Relaxed crystal structures

EuIrSi3 (I4mm), relaxed in r2SCAN:
{"group": "I4mm", "cell": {"a": 4.224, "c": 9.864}, "sites": [["Eu", "2a", 0, 0, 0], ["Ir", "2a", 0, 0, 0.3468], ["Si", "2a", 0, 0, 0.586], ["Si", "4b", 0, 0.5, 0.2379]]}

LaIrAl2Si (I4mm), relaxed in r2SCAN:
{"group": "I4mm", "cell": {"a": 4.248, "c": 10.744}, "sites": [["La", "2a", 0, 0, 0], ["Ir", "2a", 0, 0, 0.3523], ["Si", "2a", 0, 0, 0.5754], ["Al", "4b", 0, 0.5, 0.2372]]}

BaIr2GeAs (I4mm), relaxed in r2SCAN:
{"group": "I4mm", "cell": {"a": 4.107, "c": 12.877}, "sites": [["Ba", "2a", 0, 0, 0], ["Ge", "2a", 0, 0, 0.3532], ["As", "2a", 0, 0, 0.6458], ["Ir", "4b", 0, 0.5, 0.2475]]}

CsIr2As2 (I4/mmm), relaxed in r2SCAN:
{"group": "I4/mmm", "cell": {"a": 4.034, "c": 14.811}, "sites": [["Cs", "2a", 0, 0, 0], ["Ir", "4d", 0, 0.5, 0.25], ["As", "4e", 0, 0, 0.343]]}

CsIr2GeSi (I4mm), relaxed in r2SCAN:
{"group": "I4mm", "cell": {"a": 4.103, "c": 14.634}, "sites": [["Cs", "2a", 0, 0, 0], ["Ge", "2a", 0, 0, 0.3363], ["Si", "2a", 0, 0, 0.6685], ["Ir", "4b", 0, 0.5, 0.2452]]}

CsIr2SiAs (I4mm), relaxed in r2SCAN:
{"group": "I4mm", "cell": {"a": 4.04, "c": 14.875}, "sites": [["Cs", "2a", 0, 0, 0], ["As", "2a", 0, 0, 0.3419], ["Si", "2a", 0, 0, 0.6673], ["Ir", "4b", 0, 0.5, 0.2499]]}

CsIr2SbAs (I4mm), relaxed in r2SCAN:
{"group": "I4mm", "cell": {"a": 4.1, "c": 15.529}, "sites": [["Cs", "2a", 0, 0, 0], ["Sb", "2a", 0, 0, 0.3329], ["As", "2a", 0, 0, 0.645], ["Ir", "4b", 0, 0.5, 0.2291]]}

CsIr2SnSb (I4mm), relaxed in r2SCAN:
{"group": "I4mm", "cell": {"a": 4.187, "c": 16.326}, "sites": [["Cs", "2a", 0, 0, 0], ["Sb", "2a", 0, 0, 0.346], ["Sn", "2a", 0, 0, 0.6559], ["Ir", "4b", 0, 0.5, 0.2537]]}

CsIr2BiSb (I4mm), relaxed in r2SCAN:
{"group": "I4mm", "cell": {"a": 4.213, "c": 16.169}, "sites": [["Cs", "2a", 0, 0, 0], ["Sb", "2a", 0, 0, 0.3539], ["Bi", "2a", 0, 0, 0.6577], ["Ir", "4b", 0, 0.5, 0.261]]}

CsIr2GeSb (I4mm), relaxed in r2SCAN:
{"group": "I4mm", "cell": {"a": 4.125, "c": 15.682}, "sites": [["Cs", "2a", 0, 0, 0], ["Sb", "2a", 0, 0, 0.3341], ["Ge", "2a", 0, 0, 0.65], ["Ir", "4b", 0, 0.5, 0.2339]]}

CsIr2SnAs (I4mm), relaxed in r2SCAN:
{"group": "I4mm", "cell": {"a": 4.1, "c": 15.846}, "sites": [["Cs", "2a", 0, 0, 0], ["Sn", "2a", 0, 0, 0.3315], ["As", "2a", 0, 0, 0.6455], ["Ir", "4b", 0, 0.5, 0.2255]]}
